Computed properties of RbLiCd3O4 (Cm)

This crystal was derived from CsLiCd3O4 (Cm; itself a constructed crystal) by replacing Cs by Rb.

How was it computed?
HSE06: hybrid DFT (our DFT code), gave the structure
r2SCAN: meta-GGA DFT (our DFT code), relaxed for itself
MACE-MPA-0: machine-learned potential, relaxed for itself

Computing times, on virtual CPUs of a shared AMD EPYC server
Method | k-points | One run
HSE06 (our DFT code) | 5×5×5 | 2 min on 2 CPUs
r2SCAN (our DFT code) | 7×7×7 | 2.7 min on 1 CPU
mBJ (VASP) | 7×7×7 | not given
TASK (VASP) | 7×7×7 | not given
MACE-MPA-0 | n/a | under 1 s on 1 CPU
One run is the wall time to compute the 9-atom cell from scratch, at fixed geometry with those k-points, plus any analysis of its bands, orbitals and charges, which differs between methods. Semilocal runs correct the energies, forces and stresses of HSE06 (our DFT code) for a coarse k-mesh, and a single run's time leaves them out.

The HSE06 k-mesh is coarse, which can put its gap about 0.05 eV off.

Where are the atoms?
The crystal is monoclinic (Cm). Its primitive cell in POSCAR format:
RbLiCd3O4
1.0
0 -3.6813 0
-6.0051 1.8406 0.0873
-0.1386 1.8406 -6.3485
Li O Cd Rb
1 4 3 1
Direct
0.2063 0.8055 0.6071
0.2655 0.6496 0.8815
0.3972 0.1559 0.6385
0.6204 0.755 0.4859
0.7524 0.3316 0.1732
0.3783 0.5382 0.2184
0.6318 0.4848 0.7789
0.7877 0.1249 0.4504
0.9947 0.0142 0.9753

What is known of its stability?
At 0 K, HSE06 finds no imaginary vibration at the zone centre.

What does the calculation predict?
Band gap (eV): HSE06 gives 2.09, r2SCAN gives 1.21
Formation energy (eV/atom): HSE06 gives −1.210, r2SCAN gives −1.375, MACE-MPA-0 gives −1.327
Volume per atom (Å³): HSE06 gives 15.60, r2SCAN gives 15.49, MACE-MPA-0 gives 16.42
Bulk modulus (GPa): MACE-MPA-0 gives 59
Harmonic-mean electron mass (m_e): r2SCAN gives 0.261

In HSE06 the gap is direct.